Relaxed structures: Cmcm BaPd(010) on Fd-3m TiW(110) [bcc (110)]

3 cells of BaPd(010) on 2 of TiW(110), with [001] along [1-10]; the film is strained by −2.8% and −3.8% in the plane and +4.8% along its normal. The learned potential PET-MAD placed the film on the substrate, for up to three pairs of terminations. DFT then relaxed up to 6 Å on each side of the interface, with the rest of the substrate held and the rest of the film rigid, and the same atoms of each slab alone.

The interface (12 Ba, 12 Pd, 24 Ti and 24 W atoms), relaxed in r2SCAN+rVV10:
72
Lattice="4.4839 0 0 0 12.6822 0 0 0 38.4" pbc="T T F"
Ti 2.243 3.147 7.381
Ti 0.001 4.777 7.383
Ti 2.243 9.488 7.381
Ti 0.001 11.118 7.383
W 2.243 0.003 7.561
W 0 1.574 7.566
W 2.243 6.344 7.561
W 0 7.915 7.566
W 4.483 3.178 9.624
W 2.242 4.745 9.624
W 4.483 9.519 9.624
W 2.242 11.087 9.624
Ti 2.241 1.586 9.664
Ti 4.483 6.337 9.665
Ti 2.241 7.927 9.664
Ti 4.483 12.678 9.665
W 2.242 0 11.885
W 0 1.585 11.885
Ti 2.242 3.171 11.885
Ti 0 4.756 11.885
W 2.242 6.341 11.885
W 0 7.926 11.885
Ti 2.242 9.512 11.885
Ti 0 11.097 11.885
Ti 0 0.039 14.092
Ti 2.242 1.637 14.123
W 0.002 3.193 14.137
Ti 2.244 7.866 14.13
W 0.002 9.48 14.078
W 2.243 11.108 14.064
W 2.243 4.76 14.162
Ti 0.002 6.322 14.155
Ti 2.245 9.467 16.24
Ti 0.004 11.106 16.224
W 2.244 0.03 16.28
W 0.001 1.599 16.364
Ti 2.241 3.181 16.438
Ti 0 4.769 16.434
W 0.002 7.902 16.387
W 2.242 6.335 16.453
W 2.251 11.032 18.247
W 0.002 9.579 18.442
Ti 0.008 12.573 18.515
Ti 2.242 1.509 18.641
W 4.479 3.159 18.586
W 2.247 4.689 18.607
Ti 2.238 8.072 18.643
Ti 0.001 6.339 18.739
Pd 0.046 1.164 20.623
Pd 0.062 8.378 20.702
Pd 0.058 4.726 20.789
Ba 2.179 11.082 21.404
Ba 2.293 2.795 21.85
Ba 2.305 6.681 21.866
Pd 0.595 0.515 23.338
Pd 0.695 8.943 23.46
Pd 0.694 4.736 23.68
Ba 3.423 11.061 24.763
Ba 3.549 2.585 25.012
Ba 3.557 6.881 25.037
Ba 1.272 0.498 27.669
Ba 1.272 4.726 27.669
Ba 1.272 8.953 27.669
Pd 3.516 2.618 28.527
Pd 3.516 6.845 28.527
Pd 3.516 11.072 28.527
Pd 1.275 2.608 30.144
Pd 1.275 6.835 30.144
Pd 1.275 11.063 30.144
Ba 3.521 0.498 31.126
Ba 3.521 4.726 31.126
Ba 3.521 8.953 31.126

The strained slab of Cmcm BaPd(010) alone (12 Ba and 12 Pd atoms), relaxed in r2SCAN+rVV10:
24
Lattice="4.4839 0 0 0 12.6822 0 0 0 23.04" pbc="T T F"
Ba 1.3 2.634 6.705
Ba 1.302 6.861 6.707
Ba 1.299 11.089 6.704
Pd 3.528 0.521 7.692
Pd 3.538 4.745 7.694
Pd 3.537 8.975 7.689
Pd 1.29 0.525 9.313
Pd 1.296 4.753 9.318
Pd 1.294 8.98 9.312
Ba 3.537 2.635 10.162
Ba 3.541 6.865 10.162
Ba 3.54 11.092 10.16
Ba 1.294 0.516 12.879
Ba 1.294 4.744 12.879
Ba 1.294 8.971 12.879
Pd 3.539 2.636 13.737
Pd 3.539 6.863 13.737
Pd 3.539 11.091 13.737
Pd 1.298 2.626 15.354
Pd 1.298 6.854 15.354
Pd 1.298 11.081 15.354
Ba 3.543 0.516 16.336
Ba 3.543 4.744 16.336
Ba 3.543 8.971 16.336
